Relaxed structures from a DFT study of C on O's site next to a vacancy of O in HfO2 (P21/c)

They can include metastable forms and reference structures, such as a clean host or a free molecule. Learned potentials proposed many of the starting structures, and made any amorphous part.

A periodic cell (CHf48O94), relaxed in HSE06:
143
Lattice="-4.2463 10.3485 -5.2284 4.2463 10.3485 5.2284 11.134 -5.1742 -5.2284" pbc="T T T"
Hf 7.839 7.586 -8.938
O 6.236 6.582 -8.015
C 6.34 3.897 -7.859
O 6.696 9.147 -7.739
O 8.541 6.86 -7.072
O 8.51 1.695 -7.049
O 3.397 6.889 -7.03
Hf -0.008 7.965 -6.754
Hf 5.13 7.978 -6.775
Hf 5.153 2.751 -6.598
Hf 7.261 5.342 -6.409
Hf 7.362 0.187 -6.316
Hf 2.22 5.38 -6.304
Hf 2.193 10.558 -6.303
Hf 7.359 10.58 -6.331
O 9.072 -0.899 -6.026
O 3.877 4.245 -6.005
O 9.012 4.284 -6.029
O -1.158 9.488 -6.048
O 3.912 9.461 -6.035
O 9.031 9.46 -5.999
O 10.964 -3.812 -5.389
O 5.747 6.481 -5.382
O 5.732 11.642 -5.35
O 5.826 1.286 -5.274
O 10.899 1.336 -5.343
O 0.631 6.505 -5.339
O 10.895 6.505 -5.334
O 0.643 11.694 -5.329
O 10.858 11.704 -5.316
O 1.117 9.015 -5.106
O 6.243 9.004 -5.126
O 6.233 3.827 -5.047
O -2.14 11.258 -4.473
O 8.108 11.341 -4.462
O 8.118 0.878 -4.424
O 2.951 6.055 -4.437
O 8.067 6.054 -4.443
O 2.946 11.216 -4.424
Hf 9.764 4.97 -4.161
Hf 4.632 10.077 -4.166
Hf 9.937 15.459 -4.232
Hf 9.819 -0.209 -4.141
Hf 4.67 4.969 -4.138
Hf -0.467 10.128 -4.133
Hf 9.799 10.136 -4.12
Hf 6.915 2.351 -3.67
Hf 12.027 2.389 -3.706
Hf 1.751 7.534 -3.698
Hf 6.913 7.534 -3.722
Hf 12.018 7.528 -3.688
Hf 6.715 12.626 -3.742
Hf 1.763 12.722 -3.69
Hf 11.899 12.807 -3.656
O 8.618 -1.718 -3.429
O 3.489 3.494 -3.393
O 8.612 3.468 -3.396
O 3.472 8.621 -3.41
O -1.678 8.657 -3.414
O 8.602 8.663 -3.395
O 3.5 13.805 -3.411
O -1.627 13.864 -3.377
O 5.288 11.578 -2.759
O 5.328 1.245 -2.708
O 10.457 1.286 -2.729
O 0.191 6.433 -2.725
O 5.337 6.436 -2.74
O 10.453 6.418 -2.723
O 10.424 11.488 -2.66
O 0.2 11.604 -2.72
O 5.324 16.766 -2.723
O 5.808 -1.271 -2.496
O 0.684 3.926 -2.508
O 5.805 3.918 -2.471
O 10.932 3.919 -2.484
O 10.956 9.028 -2.479
O 0.662 9.087 -2.499
O 5.801 9.1 -2.515
O 5.827 14.241 -2.517
O 0.682 14.272 -2.478
O 7.653 12.13 -1.966
O 2.551 1.711 -1.865
O 12.799 1.678 -1.862
O 7.646 1.701 -1.8
O 12.815 6.805 -1.793
O 2.532 6.869 -1.833
O 7.648 6.886 -1.818
O 2.519 12.052 -1.814
O 2.516 17.241 -1.823
Hf -0.872 2.816 -1.554
Hf 4.238 2.816 -1.515
Hf 9.353 2.804 -1.541
Hf -0.933 7.979 -1.537
Hf 4.243 7.978 -1.536
Hf 9.372 7.962 -1.524
Hf -0.903 13.152 -1.509
Hf 4.207 13.168 -1.513
Hf 1.384 0.209 -1.14
Hf 11.592 5.35 -1.062
Hf 1.338 5.401 -1.086
Hf 6.466 5.393 -1.087
Hf 1.322 10.557 -1.084
Hf 6.494 10.575 -1.111
Hf 1.323 15.765 -1.052
O 3.043 4.287 -0.77
O 8.183 4.306 -0.796
O 3.037 9.448 -0.793
O 8.198 9.494 -0.811
O 3.031 14.65 -0.802
O 13.218 4.136 -0.618
O 4.899 6.521 -0.115
O 10.041 6.477 -0.113
O 4.916 11.684 -0.15
O 0.306 19.404 -0.021
O 10.478 3.799 0.128
O 0.256 3.861 0.106
O 5.371 3.861 0.136
O 0.215 9.03 0.112
O 5.391 9.04 0.08
O 10.486 8.988 0.127
O 0.219 14.192 0.138
O 5.339 14.203 0.107
O 7.257 11.284 0.729
O 2.104 6.098 0.775
O 7.213 6.057 0.799
O 2.093 11.242 0.777
O 2.05 16.39 0.803
O 12.296 5.935 0.892
Hf 3.807 4.981 1.098
Hf 8.912 4.964 1.09
Hf 3.804 10.144 1.062
Hf 8.936 10.123 1.095
Hf 3.751 15.333 1.088
Hf 11.16 7.526 1.546
Hf 6.023 7.56 1.521
Hf 6.035 12.745 1.504
O 7.733 8.649 1.809
O 2.6 13.801 1.824
O 2.577 8.713 1.866
O 4.449 6.449 2.508
O 4.475 11.614 2.463
O 4.936 9.101 2.665
Hf 3.364 7.985 3.697

A periodic cell (CHf48O94, charge -1, net moment 1 μB), relaxed in HSE06:
143
Lattice="-4.2463 10.3485 -5.2284 4.2463 10.3485 5.2284 11.134 -5.1742 -5.2284" pbc="T T T"
Hf 7.809 7.558 -8.935
O 6.201 6.569 -8
C 6.496 3.913 -7.821
O 6.693 9.138 -7.735
O 8.542 1.674 -7.054
O 8.537 6.861 -7.073
O 3.391 6.899 -7.029
Hf -0.009 7.971 -6.757
Hf 5.127 7.978 -6.765
Hf 5.144 2.79 -6.69
Hf 7.278 5.34 -6.392
Hf 7.352 0.202 -6.32
Hf 2.221 5.384 -6.311
Hf 2.207 10.562 -6.307
Hf 7.353 10.576 -6.324
O 9.06 -0.905 -6.017
O 3.886 4.265 -6.004
O 9.044 4.287 -6.024
O -1.168 9.486 -6.047
O 3.924 9.476 -6.026
O 9.038 9.455 -6.01
O 10.929 -3.839 -5.364
O 5.748 6.493 -5.362
O 5.761 11.663 -5.351
O 5.804 1.307 -5.304
O 10.902 1.331 -5.346
O 0.636 6.506 -5.343
O 10.897 6.502 -5.337
O 0.647 11.689 -5.335
O 10.867 11.69 -5.329
O 6.229 3.838 -5.052
O 1.122 9.017 -5.11
O 6.249 9.011 -5.12
O -2.145 11.246 -4.465
O 8.115 11.295 -4.453
O 8.107 0.885 -4.432
O 2.952 6.056 -4.432
O 8.08 6.053 -4.421
O 2.954 11.225 -4.425
Hf 9.774 4.963 -4.153
Hf 4.661 10.114 -4.153
Hf 9.889 15.373 -4.169
Hf 9.809 -0.213 -4.141
Hf 4.671 4.963 -4.141
Hf -0.461 10.125 -4.139
Hf 9.809 10.129 -4.128
Hf 6.905 2.361 -3.688
Hf 12.026 2.382 -3.705
Hf 1.764 7.54 -3.7
Hf 6.911 7.531 -3.719
Hf 12.022 7.528 -3.69
Hf 1.766 12.722 -3.691
Hf 6.838 12.681 -3.71
Hf 11.927 12.807 -3.656
O 8.605 -1.696 -3.411
O 3.485 3.483 -3.395
O 8.612 3.465 -3.399
O -1.635 8.632 -3.426
O 3.484 8.635 -3.413
O 8.608 8.654 -3.399
O -1.635 13.844 -3.393
O 3.487 13.812 -3.41
O 5.327 1.254 -2.717
O 10.453 1.279 -2.733
O 0.208 6.426 -2.729
O 5.334 6.434 -2.735
O 10.456 6.418 -2.722
O 10.436 11.5 -2.684
O 0.2 11.6 -2.725
O 5.309 11.601 -2.742
O 5.324 16.777 -2.728
O 5.803 -1.256 -2.496
O 0.68 3.917 -2.498
O 5.801 3.918 -2.473
O 10.932 3.914 -2.487
O 10.954 9.036 -2.484
O 0.678 9.088 -2.498
O 5.805 9.1 -2.511
O 0.676 14.267 -2.483
O 5.803 14.26 -2.503
O 12.792 1.681 -1.852
O 7.643 12.068 -1.895
O 2.535 1.713 -1.844
O 7.645 1.705 -1.807
O 12.803 6.823 -1.806
O 2.532 6.874 -1.827
O 7.641 6.887 -1.813
O 2.518 12.051 -1.815
O 2.518 17.238 -1.821
Hf -0.882 2.803 -1.536
Hf 4.234 2.809 -1.518
Hf 9.359 2.802 -1.531
Hf -0.92 7.975 -1.538
Hf 4.243 7.978 -1.537
Hf 9.366 7.966 -1.524
Hf -0.907 13.146 -1.519
Hf 4.224 13.157 -1.522
Hf 1.358 0.206 -1.119
Hf 1.336 5.395 -1.088
Hf 6.464 5.391 -1.085
Hf 11.591 5.362 -1.059
Hf 1.325 10.557 -1.085
Hf 6.48 10.573 -1.106
Hf 1.331 15.756 -1.055
O 3.046 4.291 -0.78
O 8.176 4.298 -0.794
O 3.043 9.456 -0.797
O 8.186 9.478 -0.801
O 3.039 14.641 -0.803
O 13.239 4.179 -0.687
O 4.894 6.511 -0.117
O 10.017 6.49 -0.116
O 4.902 11.679 -0.131
O 0.291 19.383 -0.011
O 0.248 3.849 0.11
O 10.479 3.825 0.127
O 5.365 3.853 0.132
O 0.233 9.022 0.115
O 5.377 9.021 0.09
O 10.487 9 0.122
O 0.228 14.185 0.13
O 5.348 14.195 0.113
O 2.095 6.08 0.781
O 7.208 6.051 0.799
O 2.089 11.232 0.784
O 7.229 11.254 0.765
O 2.062 16.377 0.796
O 12.294 5.995 0.854
Hf 3.8 4.97 1.097
Hf 8.918 4.959 1.092
Hf 3.803 10.136 1.069
Hf 8.93 10.132 1.087
Hf 3.759 15.323 1.086
Hf 11.156 7.536 1.538
Hf 6.023 7.552 1.521
Hf 6.027 12.735 1.517
O 7.737 8.641 1.808
O 2.59 8.682 1.844
O 2.606 13.797 1.825
O 4.452 6.44 2.502
O 4.464 11.605 2.481
O 4.935 9.096 2.675
Hf 3.363 7.979 3.697

A periodic cell (CHf48O94, charge -2), relaxed in HSE06:
143
Lattice="-4.2463 10.3485 -5.2284 4.2463 10.3485 5.2284 11.134 -5.1742 -5.2284" pbc="T T T"
Hf 7.758 7.506 -8.919
C 6.68 4 -7.783
O 6.685 9.088 -7.729
O 8.525 6.876 -7.061
O 8.565 1.675 -7.049
O 3.406 6.875 -7.049
Hf 5.162 2.873 -6.81
Hf -0.01 7.977 -6.761
Hf 5.128 7.96 -6.76
Hf 7.339 0.231 -6.325
Hf 2.218 5.382 -6.309
Hf 7.326 5.366 -6.346
Hf 2.217 10.564 -6.313
Hf 7.339 10.56 -6.317
O 9.048 -0.895 -6.016
O 3.888 4.279 -5.985
O 9.108 4.307 -6.012
O -1.178 9.486 -6.049
O 3.932 9.482 -6.029
O 9.043 9.458 -6.016
O 5.759 6.505 -5.372
O 5.76 11.67 -5.35
O 10.907 -3.836 -5.313
O 5.787 1.335 -5.337
O 10.901 1.332 -5.341
O 0.637 6.508 -5.345
O 10.901 6.508 -5.334
O 0.649 11.684 -5.341
O 10.865 11.685 -5.341
O 1.125 9.016 -5.115
O 6.247 9.013 -5.113
O 6.225 3.853 -5.045
O -2.141 11.232 -4.456
O 8.094 0.884 -4.432
O 2.953 6.066 -4.432
O 8.102 6.058 -4.368
O 2.95 11.222 -4.422
O 8.083 11.225 -4.445
Hf 9.798 -0.225 -4.139
Hf 4.669 4.952 -4.143
Hf 9.795 4.958 -4.136
Hf -0.453 10.128 -4.144
Hf 4.673 10.132 -4.145
Hf 9.808 10.141 -4.134
Hf 9.843 15.292 -4.119
Hf 6.891 2.371 -3.707
Hf 12.025 2.371 -3.701
Hf 1.769 7.544 -3.698
Hf 6.913 7.539 -3.708
Hf 12.025 7.542 -3.693
Hf 1.765 12.721 -3.691
Hf 6.898 12.713 -3.692
Hf 11.966 12.826 -3.656
O 8.604 -1.697 -3.403
O 3.472 3.482 -3.388
O 8.615 3.457 -3.408
O -1.583 8.606 -3.439
O 3.489 8.637 -3.413
O 8.615 8.648 -3.398
O -1.646 13.833 -3.39
O 3.478 13.809 -3.414
O 8.494 13.867 -3.42
O 5.322 1.262 -2.727
O 10.45 1.253 -2.73
O 0.22 6.42 -2.727
O 5.333 6.435 -2.737
O 10.465 6.427 -2.715
O 0.198 11.598 -2.726
O 5.288 11.602 -2.726
O 10.443 11.554 -2.714
O 5.327 16.782 -2.73
O 5.802 -1.246 -2.497
O 0.675 3.911 -2.486
O 5.791 3.918 -2.471
O 10.929 3.91 -2.495
O 0.698 9.092 -2.493
O 5.807 9.099 -2.506
O 10.944 9.07 -2.491
O 0.678 14.264 -2.487
O 5.773 14.27 -2.492
O 7.631 12.03 -1.851
O 2.522 1.711 -1.827
O 7.637 1.712 -1.811
O 12.773 1.693 -1.83
O 2.528 6.878 -1.815
O 7.63 6.901 -1.794
O 12.786 6.868 -1.818
O 2.508 12.06 -1.809
O 2.517 17.242 -1.819
Hf -0.892 2.801 -1.514
Hf 4.228 2.804 -1.517
Hf 9.356 2.803 -1.527
Hf -0.899 7.977 -1.531
Hf 4.241 7.98 -1.534
Hf 9.363 7.976 -1.521
Hf 4.227 13.149 -1.523
Hf -0.913 13.152 -1.529
Hf 1.334 0.207 -1.09
Hf 1.331 5.386 -1.081
Hf 6.455 5.393 -1.085
Hf 11.602 5.382 -1.065
Hf 1.326 10.56 -1.08
Hf 6.471 10.578 -1.1
Hf 1.33 15.755 -1.057
O 3.043 4.291 -0.781
O 8.16 4.295 -0.799
O 13.282 4.264 -0.813
O 3.055 9.476 -0.805
O 8.178 9.473 -0.794
O 3.042 14.643 -0.804
O 4.887 6.506 -0.118
O 9.994 6.502 -0.112
O 4.889 11.68 -0.11
O 0.267 19.363 -0.001
O 0.233 3.847 0.118
O 5.356 3.846 0.131
O 10.46 3.84 0.108
O 0.268 9.017 0.125
O 5.366 9.011 0.1
O 10.49 9.014 0.115
O 0.231 14.191 0.123
O 5.351 14.192 0.122
O 7.197 6.043 0.805
O 2.082 6.057 0.794
O 12.316 6.074 0.793
O 2.085 11.225 0.799
O 7.206 11.235 0.794
O 2.067 16.375 0.794
Hf 3.787 4.952 1.104
Hf 8.916 4.956 1.089
Hf 3.8 10.13 1.078
Hf 8.927 10.146 1.077
Hf 3.763 15.321 1.086
Hf 6.021 7.55 1.522
Hf 11.15 7.539 1.524
Hf 6.016 12.727 1.532
O 2.613 8.635 1.803
O 7.743 8.636 1.804
O 2.613 13.801 1.824
O 4.453 6.432 2.498
O 4.447 11.6 2.508
O 4.937 9.097 2.684
Hf 3.357 7.979 3.691

A periodic cell (CHf48O94), relaxed in DD-r2SCAN (22% exact exchange):
143
Lattice="-4.2408 10.328 -5.2028 4.2408 10.328 5.2028 11.0645 -5.164 -5.2028" pbc="T T T"
Hf 7.771 7.571 -8.895
O 6.176 6.563 -7.971
C 6.285 3.886 -7.822
O 6.647 9.127 -7.706
O 8.435 1.707 -6.997
O 3.348 6.89 -6.977
O 8.465 6.861 -7.02
Hf -0.027 7.944 -6.72
Hf 5.086 7.957 -6.74
Hf 5.107 2.742 -6.564
Hf 7.205 5.326 -6.375
Hf 7.304 0.182 -6.285
Hf 2.188 5.365 -6.272
Hf 2.162 10.531 -6.272
Hf 7.302 10.554 -6.301
O 9.023 -0.882 -6.013
O 3.845 4.244 -5.981
O 8.962 4.291 -6.015
O -1.156 9.487 -6.036
O 3.89 9.461 -6.023
O 8.982 9.455 -5.985
O 10.889 -3.805 -5.359
O 10.823 1.333 -5.312
O 0.605 6.492 -5.307
O 5.695 6.469 -5.349
O 10.819 6.491 -5.303
O 5.683 11.619 -5.319
O 0.617 11.67 -5.297
O 10.785 11.679 -5.288
O 5.777 1.283 -5.242
O 1.102 8.993 -5.086
O 6.205 8.984 -5.106
O 6.194 3.818 -5.026
O 8.051 0.854 -4.383
O 2.909 6.022 -4.397
O 8 6.021 -4.403
O -2.157 11.214 -4.434
O 2.904 11.172 -4.384
O 8.049 11.307 -4.43
Hf 9.87 15.428 -4.207
Hf 9.76 -0.209 -4.121
Hf 4.635 4.959 -4.115
Hf 9.705 4.961 -4.139
Hf -0.475 10.108 -4.113
Hf 4.599 10.06 -4.144
Hf 9.742 10.116 -4.1
Hf 6.868 2.348 -3.651
Hf 11.955 2.385 -3.689
Hf 1.73 7.521 -3.68
Hf 6.865 7.521 -3.703
Hf 11.948 7.513 -3.672
Hf 6.671 12.605 -3.721
Hf 1.741 12.698 -3.672
Hf 11.832 12.779 -3.643
O 8.579 -1.737 -3.429
O 8.573 3.439 -3.396
O 3.475 3.465 -3.39
O -1.667 8.618 -3.414
O 3.461 8.581 -3.413
O 8.56 8.629 -3.393
O -1.615 13.814 -3.378
O 3.486 13.755 -3.413
O 5.287 1.238 -2.688
O 10.391 1.278 -2.711
O 0.176 6.417 -2.707
O 5.296 6.42 -2.72
O 10.387 6.402 -2.704
O 0.184 11.577 -2.702
O 5.248 11.554 -2.74
O 5.283 16.73 -2.705
O 10.359 11.461 -2.643
O 5.779 -1.269 -2.488
O 0.679 3.919 -2.5
O 5.775 3.91 -2.464
O 10.876 3.911 -2.477
O 10.901 9.01 -2.471
O 0.657 9.068 -2.492
O 5.772 9.083 -2.508
O 0.677 14.244 -2.47
O 5.795 14.214 -2.507
O 7.601 12.113 -1.945
O 2.517 1.726 -1.837
O 7.587 1.717 -1.772
O 12.721 1.688 -1.842
O 12.736 6.803 -1.768
O 2.5 6.874 -1.807
O 7.59 6.891 -1.791
O 2.487 12.046 -1.788
O 2.484 17.224 -1.796
Hf -0.871 2.805 -1.545
Hf 4.215 2.804 -1.506
Hf 9.302 2.793 -1.533
Hf 9.322 7.942 -1.515
Hf -0.933 7.957 -1.529
Hf 4.219 7.957 -1.529
Hf -0.903 13.119 -1.502
Hf 4.182 13.137 -1.504
Hf 1.372 0.204 -1.135
Hf 11.527 5.334 -1.056
Hf 1.326 5.386 -1.082
Hf 6.43 5.377 -1.082
Hf 1.31 10.531 -1.08
Hf 6.458 10.548 -1.106
Hf 1.311 15.727 -1.049
O 3.04 4.297 -0.784
O 8.154 4.316 -0.81
O 3.034 9.448 -0.809
O 8.168 9.491 -0.822
O 3.028 14.64 -0.815
O 13.157 4.138 -0.629
O 4.868 6.508 -0.11
O 9.984 6.465 -0.107
O 4.886 11.66 -0.145
O 0.309 19.36 -0.024
O 0.261 3.849 0.101
O 5.351 3.849 0.13
O 10.43 3.788 0.122
O 0.22 9.007 0.106
O 5.371 9.017 0.075
O 10.442 8.967 0.122
O 0.225 14.159 0.132
O 5.317 14.17 0.104
O 7.211 11.243 0.742
O 7.164 6.022 0.813
O 2.082 6.065 0.787
O 2.072 11.199 0.788
O 2.027 16.335 0.818
O 12.222 5.901 0.907
Hf 3.792 4.972 1.092
Hf 8.872 4.955 1.086
Hf 3.791 10.126 1.056
Hf 8.897 10.104 1.091
Hf 3.737 15.303 1.085
Hf 5.996 7.545 1.512
Hf 11.108 7.512 1.539
Hf 6.007 12.721 1.498
O 7.714 8.609 1.783
O 2.582 8.676 1.839
O 2.606 13.752 1.798
O 4.429 6.432 2.499
O 4.454 11.586 2.455
O 4.925 9.083 2.648
Hf 3.36 7.964 3.678

A periodic cell (CHf48O94, charge -1, net moment 1 μB), relaxed in DD-r2SCAN (22% exact exchange):
143
Lattice="-4.2408 10.328 -5.2028 4.2408 10.328 5.2028 11.0645 -5.164 -5.2028" pbc="T T T"
Hf 7.74 7.546 -8.892
O 6.141 6.552 -7.957
C 6.442 3.905 -7.785
O 6.643 9.119 -7.703
O 8.468 1.686 -7.003
O 3.34 6.901 -6.977
O 8.46 6.865 -7.022
Hf 5.099 2.782 -6.656
Hf -0.028 7.952 -6.723
Hf 5.082 7.96 -6.731
Hf 7.221 5.327 -6.359
Hf 7.294 0.198 -6.289
Hf 2.187 5.37 -6.278
Hf 2.175 10.538 -6.276
Hf 7.296 10.552 -6.294
O 9.01 -0.886 -6.004
O 3.855 4.269 -5.983
O 8.993 4.296 -6.01
O -1.167 9.487 -6.036
O 3.901 9.478 -6.014
O 8.989 9.453 -5.997
O 10.853 -3.83 -5.335
O 5.754 1.307 -5.273
O 10.825 1.33 -5.315
O 0.609 6.495 -5.311
O 5.696 6.482 -5.331
O 10.82 6.491 -5.306
O 5.711 11.642 -5.319
O 0.621 11.667 -5.303
O 10.792 11.668 -5.3
O 1.106 8.997 -5.09
O 6.209 8.992 -5.1
O 6.188 3.83 -5.031
O 8.04 0.863 -4.392
O 2.909 6.025 -4.391
O 8.012 6.021 -4.38
O -2.161 11.206 -4.427
O 2.912 11.183 -4.385
O 8.052 11.256 -4.418
Hf 9.75 -0.21 -4.12
Hf 4.635 4.955 -4.118
Hf 9.714 4.955 -4.132
Hf -0.471 10.108 -4.119
Hf 4.628 10.1 -4.132
Hf 9.751 10.111 -4.107
Hf 9.823 15.344 -4.147
Hf 6.857 2.36 -3.669
Hf 11.954 2.379 -3.688
Hf 1.742 7.529 -3.682
Hf 6.863 7.52 -3.7
Hf 11.951 7.516 -3.673
Hf 1.744 12.699 -3.673
Hf 6.796 12.664 -3.69
Hf 11.859 12.78 -3.643
O 8.564 -1.711 -3.411
O 8.573 3.438 -3.399
O 3.47 3.456 -3.393
O -1.625 8.595 -3.427
O 3.471 8.598 -3.415
O 8.567 8.619 -3.398
O -1.623 13.796 -3.394
O 3.472 13.764 -3.411
O 5.285 1.249 -2.698
O 10.387 1.273 -2.715
O 0.192 6.412 -2.71
O 5.292 6.419 -2.716
O 10.389 6.404 -2.704
O 10.37 11.476 -2.666
O 0.184 11.575 -2.706
O 5.269 11.577 -2.723
O 5.282 16.742 -2.709
O 5.773 -1.252 -2.488
O 0.674 3.911 -2.491
O 5.77 3.912 -2.466
O 10.876 3.909 -2.481
O 10.897 9.02 -2.476
O 0.672 9.072 -2.491
O 5.775 9.085 -2.504
O 0.671 14.241 -2.476
O 5.771 14.235 -2.494
O 7.588 12.057 -1.871
O 2.501 1.73 -1.816
O 7.587 1.722 -1.78
O 12.711 1.695 -1.829
O 12.722 6.827 -1.782
O 2.499 6.881 -1.8
O 7.583 6.894 -1.786
O 2.485 12.047 -1.789
O 2.485 17.224 -1.795
Hf -0.882 2.793 -1.528
Hf 4.21 2.799 -1.509
Hf 9.309 2.793 -1.522
Hf 9.315 7.948 -1.515
Hf -0.919 7.956 -1.53
Hf 4.218 7.959 -1.53
Hf -0.906 13.116 -1.512
Hf 4.199 13.127 -1.514
Hf 1.345 0.203 -1.114
Hf 11.525 5.35 -1.056
Hf 1.324 5.381 -1.084
Hf 6.426 5.377 -1.081
Hf 1.313 10.533 -1.08
Hf 6.442 10.549 -1.101
Hf 1.318 15.72 -1.052
O 3.041 4.303 -0.794
O 8.146 4.309 -0.807
O 3.04 9.459 -0.813
O 8.156 9.477 -0.813
O 3.036 14.633 -0.817
O 13.182 4.189 -0.703
O 4.862 6.5 -0.111
O 9.96 6.48 -0.11
O 4.871 11.658 -0.126
O 0.293 19.341 -0.014
O 0.252 3.839 0.105
O 5.344 3.843 0.126
O 10.432 3.816 0.12
O 0.237 9.002 0.109
O 5.356 9.001 0.085
O 10.442 8.981 0.117
O 0.233 14.154 0.123
O 5.326 14.164 0.109
O 2.072 6.048 0.794
O 7.159 6.019 0.813
O 2.067 11.19 0.796
O 7.181 11.213 0.779
O 2.038 16.323 0.811
O 12.221 5.965 0.868
Hf 3.785 4.962 1.092
Hf 8.877 4.952 1.088
Hf 3.788 10.119 1.063
Hf 8.89 10.115 1.083
Hf 3.745 15.295 1.082
Hf 5.996 7.54 1.513
Hf 11.102 7.524 1.531
Hf 5.999 12.713 1.51
O 2.595 8.645 1.815
O 7.717 8.604 1.782
O 2.611 13.75 1.799
O 4.431 6.424 2.493
O 4.442 11.58 2.472
O 4.923 9.081 2.657
Hf 3.359 7.96 3.678

A periodic cell (CHf48O94, charge -2), relaxed in DD-r2SCAN (22% exact exchange):
143
Lattice="-4.2408 10.328 -5.2028 4.2408 10.328 5.2028 11.0645 -5.164 -5.2028" pbc="T T T"
Hf 7.694 7.494 -8.876
C 6.631 3.996 -7.749
O 6.638 9.074 -7.699
O 8.494 1.688 -7
O 3.356 6.88 -6.998
O 8.453 6.881 -7.01
Hf 5.12 2.864 -6.777
Hf 5.087 7.94 -6.73
Hf -0.027 7.958 -6.73
Hf 7.285 0.227 -6.297
Hf 2.187 5.368 -6.28
Hf 7.273 5.352 -6.315
Hf 2.188 10.539 -6.285
Hf 7.285 10.536 -6.289
O 9.002 -0.874 -6.006
O 3.861 4.284 -5.971
O 9.062 4.317 -5.999
O -1.173 9.486 -6.039
O 3.912 9.483 -6.021
O 8.998 9.46 -6.007
O 10.835 -3.828 -5.285
O 5.739 1.335 -5.309
O 10.827 1.331 -5.312
O 0.613 6.497 -5.315
O 5.71 6.492 -5.343
O 10.828 6.497 -5.304
O 5.711 11.649 -5.321
O 0.626 11.662 -5.312
O 10.793 11.664 -5.313
O 1.113 8.995 -5.097
O 6.21 8.992 -5.096
O 6.186 3.843 -5.027
O 8.029 0.863 -4.394
O 2.913 6.033 -4.394
O -2.152 11.194 -4.422
O 2.91 11.178 -4.385
O 8.017 11.181 -4.408
O 8.036 6.023 -4.327
Hf 9.741 -0.221 -4.121
Hf 4.637 4.945 -4.124
Hf 9.739 4.951 -4.117
Hf -0.459 10.112 -4.126
Hf 4.641 10.114 -4.127
Hf 9.751 10.124 -4.115
Hf 9.787 15.265 -4.102
Hf 6.847 2.37 -3.691
Hf 11.956 2.369 -3.685
Hf 1.749 7.533 -3.682
Hf 6.868 7.527 -3.692
Hf 11.956 7.53 -3.678
Hf 1.747 12.698 -3.676
Hf 6.852 12.69 -3.677
Hf 11.901 12.801 -3.644
O 8.567 -1.714 -3.406
O 8.58 3.429 -3.41
O 3.46 3.456 -3.389
O -1.57 8.571 -3.442
O 3.478 8.599 -3.417
O 8.578 8.61 -3.402
O -1.631 13.786 -3.391
O 3.467 13.76 -3.418
O 8.458 13.819 -3.426
O 10.386 1.249 -2.713
O 5.284 1.257 -2.711
O 0.206 6.405 -2.71
O 5.294 6.42 -2.721
O 10.401 6.413 -2.699
O 10.381 11.531 -2.699
O 0.185 11.573 -2.71
O 5.249 11.575 -2.71
O 5.287 16.746 -2.713
O 5.775 -1.242 -2.493
O 0.672 3.906 -2.481
O 5.764 3.912 -2.466
O 10.877 3.905 -2.49
O 0.695 9.076 -2.488
O 5.78 9.082 -2.502
O 10.891 9.055 -2.487
O 0.677 14.238 -2.482
O 5.746 14.243 -2.487
O 2.492 1.727 -1.804
O 7.582 1.73 -1.785
O 12.694 1.71 -1.805
O 2.498 6.884 -1.79
O 7.574 6.909 -1.768
O 12.705 6.875 -1.793
O 7.576 12.026 -1.827
O 2.478 12.056 -1.784
O 2.487 17.228 -1.794
Hf -0.889 2.792 -1.508
Hf 4.207 2.795 -1.511
Hf 9.309 2.794 -1.521
Hf -0.895 7.958 -1.525
Hf 4.219 7.961 -1.528
Hf 9.315 7.957 -1.515
Hf -0.909 13.123 -1.523
Hf 4.205 13.12 -1.517
Hf 1.326 0.205 -1.088
Hf 1.322 5.372 -1.078
Hf 6.42 5.379 -1.082
Hf 11.541 5.368 -1.063
Hf 1.317 10.535 -1.077
Hf 6.436 10.554 -1.097
Hf 1.32 15.72 -1.056
O 3.042 4.302 -0.797
O 8.134 4.308 -0.816
O 13.232 4.278 -0.832
O 3.054 9.477 -0.822
O 8.152 9.474 -0.81
O 3.042 14.636 -0.821
O 4.857 6.495 -0.115
O 9.94 6.492 -0.108
O 4.86 11.659 -0.106
O 0.274 19.322 -0.006
O 0.24 3.837 0.111
O 5.339 3.836 0.123
O 10.417 3.831 0.101
O 0.275 8.996 0.117
O 5.349 8.991 0.092
O 10.447 8.994 0.107
O 0.238 14.16 0.115
O 5.332 14.162 0.115
O 2.061 6.025 0.807
O 7.151 6.01 0.817
O 12.245 6.042 0.805
O 2.065 11.182 0.811
O 7.161 11.193 0.805
O 2.046 16.322 0.807
Hf 3.775 4.945 1.097
Hf 8.879 4.95 1.082
Hf 3.788 10.114 1.071
Hf 8.89 10.129 1.069
Hf 3.751 15.294 1.08
Hf 5.996 7.538 1.511
Hf 11.099 7.527 1.515
Hf 5.992 12.705 1.522
O 2.622 8.597 1.772
O 7.726 8.599 1.775
O 2.622 13.753 1.794
O 4.434 6.417 2.489
O 4.428 11.576 2.498
O 4.929 9.081 2.664
Hf 3.355 7.961 3.67
